Relaxed structures from a DFT study of N on O's site in amorphous In-Ga oxide (In:Ga = 1:2)

They can include metastable forms and reference structures, such as a clean host or a free molecule. Learned potentials proposed many of the starting structures, and made any amorphous part.

A periodic cell (Ga48In24NO107, charge +1), relaxed in r2SCAN:
180
Lattice="13.1035 0 0 0 13.1035 0 0 0 13.1035" pbc="T T T"
O 3.486 2.717 0.014
O 3.353 9.877 0.042
O 3.354 12.807 0.048
Ga 4.433 6.072 0.271
In 9.57 9.851 0.25
O 0.689 8.289 0.436
O 10.604 0.382 0.759
Ga 10.327 2.227 0.889
O 6.493 6.383 0.891
O 0.889 11.29 0.869
Ga 3.211 1.222 1.061
O 6.077 3.483 1.145
O 6.069 9.363 1.131
O 3.601 7.66 1.219
O 8.784 8.085 1.158
O 11.347 10.139 1.367
Ga 0.454 3.032 1.532
In 7.795 4.703 1.535
Ga 11.751 5.16 1.506
In 6.948 1.493 1.641
O 11.682 3.178 1.645
O 9.773 5.595 1.615
Ga 4.268 9.357 1.662
O 8.974 11.215 1.729
Ga 7.014 7.918 1.796
N 8.744 2.65 1.865
O 4.099 5.283 1.933
O 1.617 1.716 1.951
O 0.43 4.729 2.256
Ga 0.363 7.865 2.251
In 10.869 11.953 2.277
O 11.931 6.833 2.434
O 6.707 12.752 2.56
O 3.912 0.729 2.651
Ga 5.071 3.866 2.713
O 3.159 10.163 2.905
In 1.193 11.094 2.896
Ga 3.475 6.705 2.972
In 9.866 7.067 3.084
O 1.648 6.897 3.216
Ga 7.987 11.65 3.156
O 9.043 2.724 3.304
O 12.558 12.428 3.253
O 4.724 8.167 3.374
O 0.177 9.328 3.353
O 7.656 7.603 3.495
O 6.11 2.257 3.552
O 3.512 3.311 3.625
O 6.547 4.928 3.555
Ga 2.663 1.603 3.724
Ga 0.574 5.506 4.001
In 5.403 0.282 4.059
O 9.546 12.425 4.07
O 10.066 8.803 4.194
O 1.82 12.583 4.163
O 7.354 10.338 4.297
Ga 4.02 9.587 4.523
Ga 0.055 0.256 4.728
In 9.924 1.447 4.73
O 1.116 1.85 4.654
O 4.075 6.013 4.699
In 5.977 6.916 4.748
O 12.301 4.254 4.758
O 4.736 11.371 4.814
In 11.997 8.978 4.94
In 7.003 3.476 5.036
O 9.946 5.955 5.035
Ga 8.374 8.921 4.957
Ga 3.498 4.332 5.183
O 12.735 6.825 5.183
O 1.673 4.612 5.313
O 3.846 0.946 5.389
O 11.804 1.37 5.442
O 6.928 12.809 5.498
Ga 0.409 3.186 5.629
O 11.624 10.976 5.651
Ga 6.321 11.052 5.73
Ga 9.899 11.527 5.736
O 5.327 8.857 5.756
O 2.588 9.957 5.753
In 2.907 12.13 5.81
O 8.394 2.21 5.925
Ga 11.419 5.282 5.987
O 7.607 7.614 6.046
O 4.909 3.494 6.088
Ga 8.754 6.199 6.415
O 8.943 10.082 6.432
O 0.483 12.783 6.541
O 7.425 4.929 6.552
O 9.445 12.916 6.809
Ga 7.728 0.722 6.875
Ga 4.592 1.822 6.851
Ga 0.345 7.207 6.891
O 12.736 8.887 6.908
O 10.651 4.059 7.277
O 2.143 7.473 7.262
O 0.481 2.785 7.423
O 5.258 6.582 7.414
Ga 2.648 9.28 7.437
In 12.845 10.955 7.392
Ga 5.839 8.511 7.505
O 6.381 10.627 7.507
O 12.546 5.751 7.592
O 6.06 1.081 7.702
Ga 12.95 1.075 7.708
O 3.594 12.083 7.7
Ga 3.479 6.366 7.926
O 9.745 6.494 7.887
O 2.713 4.705 7.985
Ga 6.438 5.24 8.095
O 3.313 1.773 8.197
Ga 9.934 2.661 8.22
Ga 8.346 10.005 8.211
O 11.285 1.367 8.447
O 4.193 9.018 8.435
O 1.441 10.204 8.504
O 8.517 1.476 8.563
O 7.289 8.55 8.65
O 5.758 3.71 8.755
In 0.703 4.456 8.786
Ga 2.764 0.153 8.914
Ga 10.748 5.163 8.926
In 10.012 12.905 8.916
O 0.894 0.113 8.995
In 5.162 11.371 9.048
O 11.599 11.44 8.999
O 8.404 11.569 9.141
In 3.822 3.443 9.348
O 9.79 9.244 9.328
In 6.703 1.94 9.63
O 9.472 3.85 9.594
O 7.306 5.898 9.561
In 8.843 7.389 9.614
O 3.721 6.616 9.75
O 12.16 4.025 9.975
O 0.696 6.347 10.143
Ga 11.099 10.115 10.191
O 3.627 12.247 10.21
Ga 4.219 8.403 10.343
Ga 1.24 9.848 10.262
O 10.555 6.34 10.353
O 6.361 12.832 10.394
O 2.233 4.07 10.573
O 5.318 9.927 10.583
Ga 0.674 0.085 10.844
O 4.821 2.191 10.753
Ga 2.342 5.975 10.819
O 12.661 9.175 10.805
Ga 7.942 12.006 10.894
O 9.361 0.091 11.013
O 2.438 8.679 10.991
O 2.116 1.193 11.055
Ga 8.944 3.697 11.344
O 7.307 2.904 11.431
In 12.223 6.997 11.38
O 1.152 11.367 11.366
O 12.239 0.662 11.462
In 6.648 6.017 11.51
In 4.644 0.256 11.603
O 8.023 7.71 11.639
Ga 12.059 3.741 11.791
O 5.139 7.58 11.843
Ga 2.086 2.784 11.923
O 10.953 11.008 11.876
O 5.062 4.817 12.066
In 6.496 9.221 12.12
O 8.004 10.646 12.101
Ga 10.808 12.928 12.1
O 10.405 2.922 12.234
O 8.507 5.198 12.424
Ga 5.458 2.998 12.45
O 2.66 6.309 12.539
O 10.75 8.065 12.503
O 0.466 3.103 12.724
O 11.957 5.364 12.75
Ga 9.354 6.88 12.853
Ga 2.457 8.164 12.891
In 12.659 10.032 12.935
Ga 2.343 11.366 12.874
O 5.753 1.184 13.095

A periodic cell (Ga48In24NO107, charge +1), relaxed in HSE06:
180
Lattice="13.1035 0 0 0 13.1035 0 0 0 13.1035" pbc="T T T"
O 3.502 2.709 0.048
O 3.364 9.873 0.046
O 3.377 12.799 0.07
Ga 4.447 6.081 0.277
In 9.567 9.877 0.263
O 0.697 8.291 0.442
O 10.605 0.37 0.739
Ga 10.324 2.21 0.868
O 6.498 6.374 0.87
O 0.901 11.26 0.878
Ga 3.196 1.211 1.082
O 6.102 3.501 1.141
O 8.795 8.066 1.078
O 6.072 9.348 1.112
O 3.609 7.662 1.22
O 11.341 10.162 1.355
Ga 0.437 3.04 1.534
In 7.824 4.701 1.514
Ga 11.708 5.149 1.525
In 6.95 1.502 1.631
O 11.675 3.158 1.621
Ga 7.046 7.909 1.744
Ga 4.276 9.353 1.661
O 8.986 11.226 1.74
N 8.74 2.628 1.832
O 9.768 5.501 1.76
O 4.112 5.292 1.934
O 1.617 1.748 1.972
Ga 0.357 7.836 2.248
O 0.382 4.719 2.284
In 10.877 11.97 2.269
O 11.91 6.842 2.409
O 6.716 12.77 2.555
O 3.864 0.695 2.683
Ga 5.095 3.884 2.7
O 3.172 10.159 2.906
In 1.186 11.066 2.905
Ga 3.473 6.705 2.969
In 9.872 7.011 3.131
O 9.038 2.715 3.246
O 1.647 6.869 3.203
Ga 7.99 11.666 3.154
O 0.178 9.303 3.346
O 12.554 12.412 3.254
O 7.671 7.612 3.445
O 4.722 8.161 3.376
O 6.102 2.261 3.531
O 3.538 3.322 3.616
O 6.553 4.928 3.565
Ga 2.675 1.647 3.738
In 5.413 0.287 4.045
Ga 0.578 5.488 4.02
O 9.539 12.444 4.068
O 10.07 8.75 4.209
O 7.376 10.345 4.287
O 1.752 12.478 4.257
Ga 4.043 9.573 4.518
In 9.91 1.474 4.671
O 1.156 1.793 4.716
O 4.096 6.018 4.69
In 6 6.921 4.695
Ga 0.032 0.223 4.758
O 12.326 4.239 4.797
O 4.763 11.358 4.792
Ga 8.376 8.914 4.945
In 11.996 8.977 4.92
In 6.975 3.475 5.037
O 9.969 5.911 5.066
Ga 3.518 4.344 5.169
O 12.747 6.815 5.171
O 11.781 1.397 5.346
O 1.693 4.577 5.304
O 3.871 0.93 5.388
O 6.914 12.808 5.496
Ga 0.423 3.15 5.64
O 11.586 10.949 5.648
O 5.387 8.868 5.737
Ga 6.34 11.041 5.726
Ga 9.878 11.538 5.727
O 2.641 9.928 5.762
In 2.979 12.093 5.785
O 8.369 2.19 5.863
Ga 11.431 5.249 6.019
O 7.629 7.562 5.983
O 4.908 3.484 6.076
Ga 8.753 6.159 6.412
O 8.91 10.095 6.417
O 7.424 4.899 6.57
O 0.357 12.794 6.603
Ga 4.601 1.817 6.847
O 9.422 12.9 6.828
Ga 7.73 0.733 6.858
Ga 0.341 7.209 6.869
O 12.749 8.891 6.869
O 10.658 4.05 7.317
O 2.127 7.467 7.274
O 0.458 2.788 7.445
O 5.236 6.576 7.429
Ga 2.626 9.276 7.448
In 12.798 10.94 7.39
Ga 5.802 8.502 7.497
O 6.364 10.654 7.513
O 12.548 5.764 7.595
O 6.072 1.094 7.701
O 3.592 12.064 7.691
Ga 12.953 1.078 7.779
O 9.734 6.474 7.887
O 2.688 4.716 8.025
Ga 3.462 6.372 7.951
Ga 6.421 5.238 8.092
O 3.326 1.77 8.191
Ga 8.325 10.02 8.197
Ga 9.955 2.659 8.273
O 4.175 8.987 8.427
O 11.275 1.35 8.479
O 1.412 10.199 8.502
O 8.513 1.5 8.553
O 7.286 8.543 8.582
O 5.73 3.715 8.754
In 0.686 4.472 8.793
Ga 2.778 0.143 8.881
Ga 10.73 5.171 8.949
In 9.991 12.89 8.907
O 0.93 0.157 9.041
O 11.572 11.425 8.998
In 5.193 11.412 9.059
O 8.386 11.562 9.158
In 3.804 3.432 9.349
O 9.775 9.249 9.315
In 6.703 1.964 9.626
O 9.476 3.861 9.62
O 7.29 5.902 9.554
In 8.819 7.4 9.559
O 3.704 6.625 9.766
O 12.156 4.057 9.993
O 0.69 6.339 10.178
Ga 11.085 10.103 10.199
O 3.661 12.294 10.19
Ga 4.208 8.413 10.34
Ga 1.239 9.863 10.268
O 10.53 6.371 10.359
O 6.364 12.857 10.415
O 2.245 4.068 10.594
O 5.318 9.934 10.553
O 4.829 2.214 10.756
Ga 2.342 5.967 10.833
O 12.667 9.191 10.81
Ga 0.721 0.095 10.887
Ga 7.941 12.022 10.906
O 9.379 0.08 11.002
O 2.439 8.698 10.996
O 2.145 1.198 11.147
O 7.308 2.941 11.418
Ga 8.946 3.723 11.361
In 12.215 6.997 11.376
O 1.194 11.377 11.375
O 12.272 0.645 11.485
In 6.635 6.035 11.493
In 4.626 0.297 11.61
O 7.987 7.74 11.564
Ga 12.057 3.766 11.811
O 5.149 7.601 11.826
O 10.955 11.003 11.876
Ga 2.102 2.808 11.961
O 5.074 4.832 12.075
In 6.479 9.25 12.103
O 7.994 10.658 12.113
Ga 10.827 12.917 12.084
O 10.405 2.934 12.229
O 8.534 5.249 12.424
O 10.755 8.114 12.445
Ga 5.474 3.013 12.452
O 2.678 6.321 12.542
O 0.474 3.143 12.733
Ga 9.331 6.962 12.707
O 11.924 5.382 12.765
Ga 2.461 8.169 12.894
In 12.657 10.019 12.943
Ga 2.358 11.361 12.897
O 5.776 1.203 13.083

A periodic cell (Ga48In24O108), relaxed in r2SCAN:
180
Lattice="13.1035 0 0 0 13.1035 0 0 0 13.1035" pbc="T T T"
O 3.262 9.992 0.04
O 3.21 12.881 0.059
Ga 4.543 6.132 0.351
In 9.481 10.016 0.37
O 0.734 8.294 0.495
O 10.884 0.511 0.838
Ga 10.316 2.306 0.827
O 0.761 11.266 0.833
O 6.488 6.461 0.897
Ga 3.172 1.307 1.087
O 8.722 8.185 1.084
O 6.058 9.453 1.099
O 6.046 3.486 1.178
In 7.8 4.728 1.343
O 3.704 7.778 1.285
O 8.633 2.692 1.383
Ga 11.747 5.269 1.457
O 9.742 5.669 1.523
O 11.274 10.155 1.479
In 6.916 1.525 1.575
Ga 0.403 3.103 1.573
O 11.611 3.3 1.642
Ga 4.27 9.536 1.577
Ga 6.968 8.007 1.794
O 9.071 11.53 1.768
O 1.622 1.834 2.034
O 4.215 5.353 2.025
O 0.399 4.813 2.268
Ga 0.423 7.894 2.308
O 11.919 6.928 2.396
In 11.005 12.038 2.39
O 4.116 0.985 2.583
O 6.788 12.828 2.555
Ga 5.168 3.889 2.813
O 3.272 10.192 2.945
In 1.293 11.139 2.851
Ga 3.564 6.789 3.036
In 9.845 7.141 3.003
O 1.729 6.916 3.2
O 0.232 9.403 3.346
Ga 8.1 11.822 3.268
O 12.698 12.472 3.361
O 6.759 4.867 3.504
O 7.698 7.67 3.453
O 6.367 2.288 3.636
O 4.902 8.145 3.563
O 3.637 3.321 3.731
Ga 2.744 1.595 3.767
O 2.089 12.73 3.928
Ga 0.571 5.589 4.037
In 5.504 0.349 4.079
O 9.678 12.462 4.229
O 10.075 8.726 4.31
O 7.478 10.432 4.291
O 9.697 2.934 4.369
In 6.172 6.635 4.634
Ga 4.255 9.62 4.551
O 12.416 4.174 4.738
O 4.19 5.996 4.711
O 1.231 1.862 4.831
O 9.713 5.764 4.763
O 4.872 11.45 4.767
Ga 0.319 0.176 4.853
In 7.626 3.373 4.892
Ga 8.334 8.927 4.972
In 12.065 8.964 4.953
O 12.859 6.926 5.113
Ga 10.696 4.257 5.243
Ga 3.552 4.369 5.261
O 1.738 4.731 5.316
O 3.928 0.948 5.371
In 10.03 1.161 5.432
O 7.056 12.883 5.469
Ga 0.607 3.316 5.731
O 2.789 9.85 5.715
O 11.628 10.933 5.689
In 2.994 12.046 5.708
Ga 6.428 11.098 5.818
O 12.06 1.01 5.932
Ga 9.911 11.399 5.864
O 7.561 7.545 6.01
O 5.631 9.34 5.987
Ga 8.808 6.171 6.325
O 0.954 12.253 6.286
O 4.766 3.593 6.372
O 7.411 4.909 6.398
O 8.372 2.103 6.494
O 8.867 10.033 6.501
Ga 4.564 1.836 6.859
Ga 0.202 7.123 6.911
O 12.737 8.867 6.95
O 9.47 12.79 6.984
O 10.437 3.998 7.08
Ga 7.59 0.406 7.191
O 5.196 6.553 7.333
O 2.06 7.446 7.301
Ga 2.637 9.231 7.415
In 12.895 10.941 7.409
O 0.461 2.936 7.503
Ga 5.876 8.334 7.5
O 3.651 12.049 7.645
Ga 12.694 1.347 7.709
O 6.798 11.417 7.678
O 5.931 1.065 7.824
O 9.737 6.537 7.781
Ga 6.369 5.141 7.93
O 12.516 5.794 7.864
O 2.668 4.737 8.035
Ga 3.421 6.395 7.966
O 3.204 1.76 8.142
Ga 9.48 2.683 8.076
Ga 8.356 10.211 8.319
O 11.032 1.59 8.415
O 4.222 8.946 8.393
O 1.501 10.189 8.53
O 7.229 8.77 8.642
Ga 2.663 0.105 8.74
O 0.733 0.181 8.742
Ga 10.807 5.198 8.702
O 8.403 1.252 8.867
O 5.759 3.768 8.907
In 0.712 4.563 8.922
In 5.164 11.469 9.048
O 11.657 11.452 9.025
O 9.837 9.218 9.241
In 3.765 3.415 9.277
O 7.192 6.054 9.327
In 10.176 13.079 9.325
O 9.35 3.937 9.454
In 8.829 7.419 9.476
O 8.773 11.53 9.547
In 6.608 1.928 9.725
O 3.729 6.627 9.782
O 12.133 4.002 9.977
O 3.534 12.348 10.141
O 10.508 6.308 10.242
Ga 11.03 10.164 10.194
O 0.762 6.36 10.308
Ga 4.191 8.454 10.311
Ga 1.198 9.831 10.273
O 6.303 12.82 10.479
Ga 0.484 0.058 10.62
O 2.257 4.085 10.624
O 5.242 10.011 10.576
O 4.712 2.204 10.762
O 12.616 9.196 10.826
Ga 2.42 5.97 10.934
O 11.875 0.434 10.977
O 1.835 1.205 10.995
O 2.434 8.71 11.029
Ga 7.898 12.118 11.078
Ga 8.927 3.737 11.249
In 6.596 6.022 11.294
In 12.146 7.007 11.27
O 1.085 11.437 11.26
O 9.201 0.248 11.429
O 7.247 3.02 11.421
O 7.997 7.737 11.508
In 4.532 0.269 11.605
Ga 12.035 3.821 11.777
O 5.165 7.626 11.785
Ga 1.985 2.756 11.901
In 6.493 9.239 12.048
O 10.879 10.996 11.95
O 5.092 4.873 12.111
O 10.395 2.994 12.165
O 7.901 10.714 12.25
O 8.463 5.275 12.322
Ga 10.759 12.903 12.254
Ga 5.395 3.037 12.441
O 10.761 8.108 12.488
O 2.767 6.361 12.639
O 11.981 5.433 12.72
O 0.382 3.074 12.754
Ga 9.295 6.987 12.754
Ga 2.183 11.45 12.805
Ga 2.489 8.206 12.936
O 5.721 1.217 13.031
In 12.521 9.865 13.003
O 3.413 2.737 13.063

A periodic cell (Ga48In24NO107, net moment 1 μB), relaxed in r2SCAN:
180
Lattice="13.1035 0 0 0 13.1035 0 0 0 13.1035" pbc="T T T"
O 3.123 9.991 0.033
O 3.021 12.867 0.045
O 5.389 1.144 0.063
In 9.313 10.315 0.171
Ga 4.531 6.119 0.291
O 0.718 8.247 0.475
O 6.462 6.528 0.845
O 8.595 8.427 0.81
O 0.546 11.161 0.856
O 5.971 9.489 1.011
O 10.891 0.706 1.143
Ga 3.319 1.289 1.059
O 5.967 3.469 1.133
O 3.664 7.755 1.22
N 8.601 2.808 1.32
In 7.761 4.857 1.302
O 9.723 5.971 1.306
In 6.883 1.535 1.495
Ga 11.704 5.331 1.468
Ga 4.202 9.532 1.509
O 11.024 9.903 1.548
Ga 0.442 3.121 1.615
O 11.63 3.421 1.729
Ga 6.935 8.09 1.723
O 9.084 11.711 1.665
Ga 10.256 2.269 2.024
O 4.263 5.343 1.994
O 1.703 1.876 2.057
O 0.462 4.842 2.281
O 11.996 6.976 2.325
Ga 0.544 7.849 2.3
In 10.114 7.926 2.262
In 11.046 11.948 2.349
O 6.811 12.863 2.544
O 4.159 0.964 2.618
Ga 5.254 3.877 2.819
In 1.295 11.105 2.835
O 3.265 10.173 2.923
Ga 3.619 6.771 2.995
Ga 8.129 11.838 3.225
O 1.799 6.905 3.27
O 7.77 7.74 3.306
O 0.24 9.362 3.314
O 6.91 4.897 3.399
O 12.701 12.397 3.391
O 4.943 8.146 3.466
Ga 2.777 1.601 3.734
O 6.493 2.366 3.653
O 9.679 2.243 3.787
O 3.748 3.304 3.778
O 2.104 12.701 3.904
Ga 0.625 5.505 4.038
In 5.608 0.429 4.107
O 10.136 8.673 4.211
O 7.531 10.396 4.204
O 9.748 12.271 4.186
In 6.278 6.647 4.476
Ga 4.314 9.606 4.497
O 4.314 5.98 4.648
In 8.047 3.442 4.725
O 4.945 11.433 4.734
Ga 8.385 8.832 4.845
Ga 0.388 0.117 4.861
O 1.299 1.814 4.858
O 12.461 4.107 4.896
In 12.083 8.927 4.921
O 12.805 6.837 5.042
O 9.736 5.129 5.15
Ga 3.637 4.397 5.254
O 1.817 4.71 5.328
O 3.981 0.945 5.358
In 10.146 0.999 5.365
O 7.149 12.848 5.433
O 2.849 9.83 5.668
O 11.646 10.86 5.725
In 3.069 12.025 5.652
Ga 0.729 3.257 5.785
Ga 6.508 11.041 5.757
Ga 9.91 11.286 5.837
O 7.655 7.422 5.905
O 5.7 9.26 5.908
O 12.128 0.921 5.958
Ga 11.328 4.87 6.113
O 1.026 12.191 6.289
O 8.666 2.125 6.402
O 7.287 4.754 6.363
Ga 8.701 5.965 6.409
O 8.818 9.948 6.434
O 4.637 3.66 6.58
Ga 0.344 7.111 6.784
Ga 4.548 1.836 6.856
O 12.822 8.817 6.885
O 9.501 12.697 6.939
Ga 7.672 0.378 7.145
O 2.132 7.438 7.207
O 5.128 6.507 7.305
Ga 5.83 8.271 7.449
Ga 2.666 9.242 7.372
In 12.919 10.908 7.413
O 10.697 3.839 7.529
O 12.547 5.67 7.462
O 0.486 2.838 7.555
O 6.792 11.387 7.64
O 3.666 11.998 7.609
O 6.024 1.162 7.699
Ga 12.692 1.252 7.732
Ga 6.197 4.992 7.832
Ga 3.38 6.317 7.949
O 9.712 6.289 7.86
O 3.198 1.653 8.139
Ga 9.543 2.485 8.137
O 2.537 4.714 8.094
Ga 8.326 10.198 8.266
O 4.236 8.953 8.357
O 11.07 1.4 8.54
O 1.518 10.147 8.515
O 7.191 8.743 8.57
Ga 2.61 13.099 8.709
O 0.685 0.067 8.768
O 8.379 1.126 8.836
In 0.549 4.52 8.884
In 5.133 11.373 9.012
O 5.661 3.782 9.064
Ga 10.487 4.939 9.093
O 9.816 9.153 9.106
O 11.698 11.338 9.076
O 7.13 5.998 9.174
In 3.64 3.336 9.28
In 8.737 7.402 9.372
In 10.256 12.914 9.523
O 9.144 3.684 9.604
O 8.736 11.472 9.569
In 6.538 1.885 9.682
O 3.684 6.595 9.75
O 12.005 4.079 10.093
O 0.716 6.315 10.149
O 3.465 12.228 10.108
Ga 11.028 9.986 10.161
Ga 4.161 8.411 10.273
Ga 1.156 9.78 10.254
O 10.327 6.282 10.418
O 6.203 12.846 10.409
O 2.121 4.021 10.627
O 5.214 9.955 10.555
O 12.618 9.018 10.733
Ga 0.4 13.095 10.661
O 4.607 2.132 10.765
Ga 2.361 5.904 10.869
O 1.76 1.159 10.96
O 2.412 8.662 10.986
Ga 7.81 12.189 11.007
O 11.809 0.381 11.141
In 6.529 5.939 11.132
O 0.994 11.372 11.25
In 12.159 6.877 11.254
Ga 8.773 3.496 11.418
O 7.975 7.67 11.406
O 9.16 0.241 11.479
O 7.132 2.718 11.55
In 4.396 0.189 11.572
O 5.148 7.559 11.722
Ga 1.904 2.683 11.911
Ga 11.957 3.707 11.902
O 10.814 10.698 11.87
In 6.479 9.164 12.002
O 5.062 4.841 12.065
O 10.356 2.763 12.164
O 8.341 5.156 12.235
O 7.639 10.84 12.201
Ga 10.593 0.875 12.428
Ga 5.254 2.995 12.443
O 2.72 6.324 12.57
Ga 9.31 6.892 12.576
O 10.883 7.91 12.584
O 12.034 5.337 12.739
O 0.305 2.928 12.808
Ga 1.988 11.419 12.848
Ga 2.447 8.173 12.874
In 12.327 9.67 13.006
O 3.317 2.781 13.065

A periodic cell (Ga48In24NO107, net moment 1 μB), relaxed in HSE06:
180
Lattice="13.1035 0 0 0 13.1035 0 0 0 13.1035" pbc="T T T"
O 3.141 9.989 0.034
O 3.042 12.87 0.038
O 5.426 1.158 0.064
In 9.317 10.325 0.166
Ga 4.524 6.116 0.298
O 0.731 8.263 0.483
O 6.478 6.525 0.834
O 8.625 8.44 0.814
O 0.576 11.152 0.85
O 5.972 9.478 0.99
O 10.856 0.702 1.138
Ga 3.302 1.285 1.07
O 5.978 3.478 1.143
O 3.67 7.751 1.212
N 8.593 2.818 1.341
In 7.769 4.864 1.312
O 9.721 5.984 1.318
In 6.877 1.552 1.519
Ga 11.702 5.33 1.463
Ga 4.208 9.52 1.515
O 11.037 9.923 1.538
Ga 0.438 3.124 1.607
O 11.628 3.417 1.723
Ga 6.958 8.094 1.687
O 9.078 11.681 1.681
Ga 10.254 2.271 2.027
O 4.276 5.353 1.999
O 1.697 1.881 2.058
In 10.142 7.942 2.244
O 0.443 4.836 2.284
O 12.001 6.979 2.306
Ga 0.548 7.848 2.301
In 11.03 11.955 2.354
O 4.142 0.942 2.624
O 6.822 12.888 2.566
Ga 5.265 3.888 2.825
In 1.29 11.098 2.832
O 3.263 10.179 2.915
Ga 3.617 6.771 2.997
Ga 8.123 11.84 3.234
O 1.799 6.89 3.253
O 7.735 7.774 3.294
O 0.244 9.357 3.319
O 6.919 4.904 3.407
O 12.689 12.387 3.385
O 4.906 8.153 3.469
Ga 2.776 1.596 3.74
O 6.491 2.373 3.668
O 9.677 2.248 3.789
O 3.755 3.296 3.762
O 2.086 12.678 3.92
Ga 0.624 5.499 4.035
In 5.598 0.43 4.114
O 10.134 8.663 4.191
O 7.54 10.415 4.237
O 9.741 12.283 4.183
In 6.273 6.675 4.447
Ga 4.294 9.613 4.5
O 4.333 5.968 4.638
In 8.043 3.449 4.733
Ga 8.386 8.834 4.84
O 4.927 11.431 4.751
Ga 0.379 0.102 4.859
O 1.296 1.8 4.856
O 12.467 4.106 4.902
In 12.071 8.929 4.908
O 12.815 6.842 5.02
Ga 3.641 4.39 5.235
O 9.736 5.107 5.167
O 1.821 4.693 5.306
O 3.974 0.936 5.362
In 10.156 1.007 5.354
O 7.114 12.851 5.456
O 2.843 9.836 5.68
O 11.62 10.844 5.728
In 3.051 12.024 5.67
Ga 0.733 3.247 5.776
Ga 6.485 11.039 5.771
Ga 9.891 11.294 5.837
O 7.669 7.402 5.864
O 5.69 9.237 5.893
O 12.126 0.926 5.953
Ga 11.328 4.848 6.117
O 1 12.18 6.294
O 8.678 2.133 6.395
O 7.301 4.738 6.402
Ga 8.7 5.959 6.407
O 8.832 9.938 6.442
O 4.606 3.642 6.564
Ga 0.341 7.107 6.759
Ga 4.542 1.834 6.859
O 12.818 8.81 6.856
O 9.486 12.722 6.91
Ga 7.688 0.456 7.111
O 2.125 7.424 7.196
O 5.133 6.501 7.335
O 12.548 5.672 7.447
Ga 2.646 9.228 7.372
In 12.902 10.884 7.399
O 0.478 2.842 7.546
O 10.706 3.834 7.539
Ga 5.805 8.282 7.45
O 6.746 11.31 7.647
O 3.639 12.005 7.626
O 6.021 1.16 7.698
Ga 12.695 1.252 7.728
Ga 6.224 5.012 7.87
O 9.694 6.281 7.869
Ga 3.379 6.32 7.957
O 2.53 4.722 8.115
O 3.205 1.659 8.153
Ga 9.559 2.486 8.15
Ga 8.305 10.177 8.263
O 4.21 8.928 8.351
O 11.07 1.378 8.537
O 7.197 8.698 8.549
O 1.489 10.12 8.511
Ga 2.608 0.014 8.73
O 0.689 0.086 8.779
O 8.373 1.152 8.825
In 0.545 4.529 8.873
O 5.649 3.761 9.032
In 5.126 11.405 9.016
Ga 10.491 4.945 9.091
O 9.789 9.15 9.143
O 11.689 11.318 9.062
O 7.141 5.973 9.235
In 3.641 3.342 9.279
In 8.734 7.389 9.384
O 8.726 11.489 9.53
In 10.264 12.899 9.52
O 9.168 3.687 9.611
In 6.536 1.893 9.677
O 3.663 6.602 9.755
O 12.018 4.082 10.087
O 3.489 12.267 10.12
O 0.706 6.301 10.168
Ga 11.032 9.972 10.163
Ga 4.154 8.411 10.268
Ga 1.153 9.781 10.257
O 10.342 6.289 10.408
O 6.21 12.856 10.414
O 5.219 9.952 10.519
O 2.138 4.02 10.633
O 12.621 9.018 10.74
Ga 0.405 13.097 10.668
O 4.618 2.146 10.771
Ga 2.356 5.899 10.871
O 1.75 1.165 10.974
O 2.415 8.677 10.99
Ga 7.817 12.188 10.984
O 11.812 0.361 11.146
In 6.548 5.964 11.187
O 1.016 11.378 11.246
In 12.156 6.873 11.258
Ga 8.781 3.508 11.414
O 7.981 7.676 11.426
O 9.176 0.222 11.459
O 7.14 2.737 11.53
In 4.418 0.217 11.585
O 5.158 7.575 11.707
Ga 1.914 2.688 11.913
Ga 11.961 3.709 11.894
O 10.819 10.674 11.874
In 6.469 9.184 11.978
O 5.08 4.848 12.082
O 10.363 2.76 12.152
O 8.363 5.16 12.249
O 7.658 10.83 12.173
Ga 10.592 0.877 12.416
Ga 5.271 3 12.448
O 2.728 6.334 12.563
Ga 9.32 6.899 12.59
O 10.899 7.899 12.592
O 12.02 5.332 12.735
O 0.315 2.946 12.805
Ga 2.015 11.417 12.843
Ga 2.453 8.179 12.873
In 12.336 9.672 13.011
O 3.327 2.761 13.066
